Relaxed structures: Pnma YF3(010) on F-43m AlSb(110)

1 cell of YF3(010) on 1 of AlSb(110), with [001] along [1-10]; the film is strained by +0.5% and −3.2% in the plane and +1.4% along its normal. The learned potential PET-MAD placed the film on the substrate, for up to three pairs of terminations. DFT then relaxed up to 6 Å on each side of the interface, with the rest of the substrate held and the rest of the film rigid, and the same atoms of each slab alone.

The strained slab of Pnma YF3(010) alone (36 F and 12 Y atoms), relaxed in r2SCAN+rVV10:
48
Lattice="4.3594 0 0 0 6.1652 0 0 0 33.6" pbc="T T F"
F 3.052 0.123 6.85
F 4.028 3.206 6.85
F 0.725 0.978 8.073
Y 2.774 1.893 8.127
F 1.996 4.061 8.074
Y 4.306 4.975 8.127
F 3.022 0.081 9.458
F 4.058 3.163 9.458
F 1.901 2.135 10.289
F 0.823 5.216 10.288
Y 2.19 0.309 11.604
F 4.245 1.234 11.61
Y 0.532 3.392 11.604
F 2.837 4.317 11.608
F 1.919 2.145 12.899
F 0.804 5.227 12.899
F 2.986 0.083 13.771
F 4.097 3.167 13.771
F 0.654 0.997 15.067
Y 2.707 1.924 15.068
F 2.069 4.079 15.068
Y 0.019 5.008 15.068
F 2.987 0.083 16.366
F 4.096 3.165 16.365
F 1.916 2.143 17.235
F 0.805 5.226 17.236
Y 2.196 0.302 18.532
F 4.25 1.23 18.533
Y 0.524 3.385 18.532
F 2.833 4.313 18.533
F 1.919 2.145 19.828
F 0.804 5.227 19.829
F 2.986 0.083 20.7
F 4.097 3.167 20.701
F 0.653 0.996 21.996
Y 2.706 1.92 22.006
F 2.07 4.079 21.996
Y 0.015 5.003 22.007
F 2.999 0.093 23.314
F 4.085 3.174 23.315
F 1.882 2.146 24.155
F 0.841 5.229 24.155
Y 2.132 0.331 25.49
F 4.182 1.243 25.542
Y 0.589 3.413 25.488
F 2.901 4.327 25.542
F 1.854 2.098 26.776
F 0.868 5.18 26.776
